Relaxed structures: Mg4PBr5

Films of Mg4PBr5 with (10-10) faces were cut to different thicknesses. Each has the bulk's composition, and bare surfaces. Indices refer to the conventional cell of the ordered crystal (P-62m). The in-plane lattice was held at the bulk's, and all atoms relaxed.

Mg4PBr5 (P-62m), relaxed in r2SCAN (VASP):
{"group": "P-62m", "cell": {"a": 7.747, "c": 5.416}, "sites": [["Br", "2d", "1/3", "2/3", 0.5], ["Br", "3f", 0, 0.6604, 0], ["Mg", "1a", 0, 0, 0], ["Mg", "3g", 0, 0.6841, 0.5], ["P", "1b", 0, 0, 0.5]]}

The (10-10) surface of Mg4PBr5 (P-62m), 6.8 Å film, relaxed in r2SCAN (VASP):
10
Lattice="7.7479 0 0 0 5.4166 0 0 0 17.5693" pbc="T T F"
Br 2.847 0 6.303
Br 7.671 2.708 6.527
Mg 2.372 2.708 6.887
Mg 3.94 0 8.785
Br 6.513 0 8.785
P 3.87 2.708 8.785
Mg 6.384 2.708 8.785
Mg 2.372 2.708 10.682
Br 7.671 2.708 11.043
Br 2.847 0 11.266

The (10-10) surface of Mg4PBr5 (P-62m), 6.8 Å film, relaxed in PBE (VASP):
10
Lattice="7.8439 0 0 0 5.463 0 0 0 17.5693" pbc="T T F"
Br 2.889 0 6.292
Br 7.777 2.732 6.517
Mg 2.399 2.732 6.892
Mg 3.981 0 8.785
Br 6.565 0 8.785
P 3.927 2.732 8.785
Mg 6.46 2.732 8.785
Mg 2.399 2.732 10.677
Br 7.777 2.732 11.052
Br 2.889 0 11.277

The (10-10) surface of Mg4PBr5 (P-62m), 13.6 Å film, relaxed in r2SCAN (VASP):
20
Lattice="7.7479 0 0 0 5.4166 0 0 0 24.3623" pbc="T T F"
Br 2.836 0 6.362
Br 7.683 2.708 6.522
Mg 2.37 2.708 6.997
Mg 6.344 2.708 8.716
Mg 3.91 0 8.823
Br 6.512 0 8.847
P 3.876 2.708 8.883
Mg 2.649 2.708 11.009
Br 7.745 2.708 11.02
Br 2.562 0 11.097
Br 6.436 0 13.265
Br 3.871 2.708 13.342
Mg 6.523 2.708 13.353
Mg 0.036 0 15.539
Br 2.638 0 15.515
P 0.002 2.708 15.479
Mg 2.47 2.708 15.647
Mg 6.244 2.708 17.365
Br 3.809 2.708 17.84
Br 6.71 0 18.001

The (10-10) surface of Mg4PBr5 (P-62m), 13.6 Å film, relaxed in PBE (VASP):
20
Lattice="7.8439 0 0 0 5.463 0 0 0 24.3623" pbc="T T F"
Br 2.881 0 6.289
Br 7.787 2.732 6.48
Mg 2.398 2.732 6.956
Mg 6.415 2.732 8.682
Mg 3.958 0 8.755
Br 6.568 0 8.808
P 3.929 2.732 8.838
Br 2.598 0 11.033
Mg 2.689 2.732 10.977
Br 7.84 2.732 11.018
Br 6.52 0 13.33
Br 3.918 2.732 13.344
Mg 6.611 2.732 13.385
P 0.007 2.732 15.524
Mg 0.036 0 15.607
Br 2.646 0 15.554
Mg 2.493 2.732 15.68
Mg 6.32 2.732 17.407
Br 3.865 2.732 17.882
Br 6.803 0 18.073

The (10-10) surface of Mg4PBr5 (P-62m), 20.4 Å film, relaxed in r2SCAN (VASP):
30
Lattice="7.7479 0 0 0 5.4166 0 0 0 31.1553" pbc="T T F"
Br 2.845 0 6.379
Br 7.685 2.708 6.571
Mg 2.378 2.708 7.017
Mg 3.919 0 8.841
Mg 6.352 2.708 8.77
Br 6.52 0 8.898
P 3.882 2.708 8.902
Mg 2.638 2.708 11.017
Br 2.556 0 11.106
Br 7.74 2.708 11.085
Br 6.432 0 13.291
Br 3.87 2.708 13.35
Mg 6.529 2.708 13.444
Br 2.616 0 15.578
Mg 7.733 0 15.578
Mg 2.433 2.708 15.578
P 7.734 2.708 15.578
Mg 6.529 2.708 17.711
Br 3.87 2.708 17.805
Br 6.432 0 17.864
Br 2.556 0 20.05
Mg 2.638 2.708 20.138
Br 7.74 2.708 20.07
Mg 3.919 0 22.314
Br 6.52 0 22.257
P 3.882 2.708 22.253
Mg 6.352 2.708 22.386
Mg 2.378 2.708 24.139
Br 7.685 2.708 24.585
Br 2.845 0 24.776

The (10-10) surface of Mg4PBr5 (P-62m), 20.4 Å film, relaxed in PBE (VASP):
30
Lattice="7.8439 0 0 0 5.463 0 0 0 31.1553" pbc="T T F"
Br 2.886 0 6.276
Br 7.79 2.732 6.487
Mg 2.404 2.732 6.944
Mg 3.966 0 8.742
Mg 6.424 2.732 8.695
Br 6.575 0 8.816
P 3.936 2.732 8.825
Br 2.596 0 11.012
Mg 2.68 2.732 10.953
Br 7.84 2.732 11.036
Br 6.521 0 13.286
Br 3.916 2.732 13.321
Mg 6.616 2.732 13.429
Br 2.624 0 15.578
Mg 7.829 0 15.578
Mg 2.451 2.732 15.578
P 7.83 2.732 15.578
Mg 6.616 2.732 17.726
Br 3.916 2.732 17.834
Br 6.521 0 17.869
Br 2.596 0 20.143
Br 7.84 2.732 20.119
Mg 2.68 2.732 20.203
Br 6.575 0 22.339
P 3.936 2.732 22.331
Mg 3.966 0 22.413
Mg 6.424 2.732 22.46
Mg 2.404 2.732 24.211
Br 7.79 2.732 24.668
Br 2.886 0 24.879
